Relaxed point defects in AlCuBe2Mg4Zn12Te20 (I-4)

Each is one defect in a periodic cell, named by the atoms that it adds and removes. Nearby atoms may have rearranged, and its site needn't be the most stable one. Unless it was free, the lattice is the bulk crystal's, which may come from another functional.

Li in place of one Zn atom (Al4Be8Cu4LiMg16Te80Zn47, charge -1), relaxed in r2SCAN:
160
Lattice="0 13.6855 -12.3237 13.6855 0 -12.3237 -13.6855 0 -12.3237" pbc="T T T"
Te 0.663 11.743 -32.387
Mg 1.287 9.573 -30.84
Mg -4.108 12.396 -30.777
Cu 0.022 13.664 -30.815
Te 3.434 10.299 -29.251
Te -1.927 13.017 -29.258
Te -6.273 11.737 -29.164
Te -0.75 8.778 -29.108
Zn 2.774 12.44 -27.786
Be 0.008 6.851 -27.732
Zn 4.124 8.268 -27.741
Zn -5.586 9.614 -27.723
Zn -1.429 10.979 -27.719
Be -6.853 13.679 -27.727
Te -1.915 6.102 -26.35
Te 1.932 7.597 -26.347
Te -8.803 13.108 -26.297
Te 4.894 13.111 -26.302
Te 6.167 8.768 -26.197
Te -3.49 10.276 -26.218
Te 0.697 11.636 -26.155
Mg -8.137 10.954 -24.675
Mg 5.554 10.973 -24.687
Zn -4.162 12.309 -24.682
Zn 9.516 12.312 -24.681
Al -0.001 0.004 -24.645
Zn -1.374 4.169 -24.611
Mg 2.724 5.558 -24.623
Mg -2.725 8.141 -24.629
Zn 1.37 9.544 -24.621
Te 2.055 0.703 -23.137
Te -3.412 3.491 -23.086
Te 4.917 6.165 -23.102
Te -4.912 7.527 -23.102
Te 8.771 7.523 -23.095
Te -10.276 10.193 -23.086
Te 3.417 10.209 -23.097
Te -2.071 12.971 -23.122
Te 11.622 12.99 -23.145
Te 0.577 4.897 -22.997
Te -0.577 8.794 -23.003
Te -6.098 11.755 -22.953
Te 7.588 11.758 -22.943
Zn -2.713 1.445 -21.565
Zn -4.066 5.594 -21.577
Be -0.001 6.851 -21.572
Zn -9.614 8.099 -21.569
Zn 4.069 8.111 -21.591
Zn -5.405 9.573 -21.561
Zn 8.278 9.57 -21.559
Zn -1.26 10.912 -21.555
Zn 12.427 10.895 -21.585
Zn -10.961 12.246 -21.573
Zn 2.719 12.266 -21.595
Be -6.847 13.682 -21.573
Zn 1.259 2.779 -21.537
Zn 5.388 4.119 -21.547
Te -4.906 0.747 -20.181
Te 1.952 7.44 -20.16
Te -8.767 12.931 -20.197
Te 4.913 12.933 -20.19
Te -1.948 6.273 -20.141
Te -11.746 7.415 -20.138
Te 10.331 10.26 -20.056
Te -0.676 1.928 -20.022
Te 3.351 3.439 -20.031
Te -6.14 4.781 -19.994
Te 7.53 4.787 -19.985
Te -7.534 8.902 -19.991
Te 6.143 8.901 -19.997
Te -3.357 10.259 -20.045
Te 0.682 11.76 -20.04
Mg -1.255 4.141 -18.49
Zn -11.002 5.461 -18.529
Zn 2.641 5.493 -18.514
Al -6.835 6.841 -18.488
Al 6.829 6.844 -18.474
Zn -2.678 8.223 -18.521
Zn 11.008 8.226 -18.524
Mg 1.288 9.571 -18.515
Zn -8.228 11.004 -18.452
Zn 5.461 11.002 -18.454
Mg -4.124 12.4 -18.462
Mg 4.087 1.261 -18.447
Zn -5.448 2.683 -18.443
Zn 8.204 2.676 -18.445
Te 1.935 0.652 -16.953
Te -8.894 6.131 -16.983
Te 4.781 6.139 -16.976
Te -4.781 7.538 -16.977
Te 8.907 7.544 -16.986
Te -3.416 3.347 -16.92
Te 10.257 3.361 -16.93
Te 3.427 10.329 -16.923
Te -1.936 13.025 -16.939
Te -7.416 1.94 -16.841
Te 6.261 1.947 -16.838
Te -12.934 4.918 -16.788
Te 0.742 4.979 -16.798
Te -0.763 8.814 -16.788
Te -6.272 11.739 -16.839
Be 6.833 0.003 -15.408
Zn -2.767 1.254 -15.373
Zn 10.904 1.268 -15.412
Zn -12.247 2.73 -15.399
Li 1.393 2.735 -15.401
Zn -8.089 4.064 -15.399
Zn 5.578 4.058 -15.353
Zn -4.1 5.399 -15.413
Zn 9.584 5.414 -15.413
Be -0.001 6.865 -15.449
Zn 4.11 8.263 -15.415
Zn -5.589 9.616 -15.401
Zn -1.448 10.979 -15.398
Zn 2.763 12.424 -15.415
Te -4.919 0.567 -13.972
Te 8.784 0.578 -13.973
Te -1.921 6.091 -14.035
Te 1.925 7.588 -14.03
Te -10.194 3.418 -13.889
Te 3.508 3.411 -13.892
Te -6.158 4.912 -13.878
Te 7.548 4.925 -13.878
Te 6.162 8.77 -13.88
Te -3.496 10.276 -13.885
Te -0.748 2.036 -13.798
Te 12.989 2.064 -13.832
Te 0.69 11.629 -13.826
Zn -9.529 1.379 -12.356
Zn 4.178 1.417 -12.381
Al -0.031 0.009 -12.323
Mg -5.556 2.724 -12.345
Mg 8.127 2.731 -12.347
Zn -1.39 4.132 -12.296
Mg 2.754 5.52 -12.327
Cu -6.839 6.84 -12.326
Cu 6.843 6.844 -12.325
Mg -2.731 8.116 -12.317
Zn 1.381 9.508 -12.299
Te 2.059 0.699 -10.836
Te 4.917 6.171 -10.765
Te -3.432 3.497 -10.746
Te 0.576 4.895 -10.693
Te -0.581 8.772 -10.694
Te -7.599 1.932 -10.622
Te 6.106 1.92 -10.611
Zn -2.734 1.435 -9.255
Zn 1.258 2.768 -9.262
Be 0.001 6.83 -9.256
Be 6.85 0.002 -9.233
Zn 5.41 4.113 -9.242
Zn -4.085 5.586 -9.241
Te -4.921 0.75 -7.866
Te -1.949 6.271 -7.815
Te -0.677 1.935 -7.724
Te 3.352 3.424 -7.734
Cu -0.001 0.007 -6.169
Mg -1.289 4.119 -6.193
Mg 4.12 1.29 -6.144
Te 1.929 0.681 -4.615
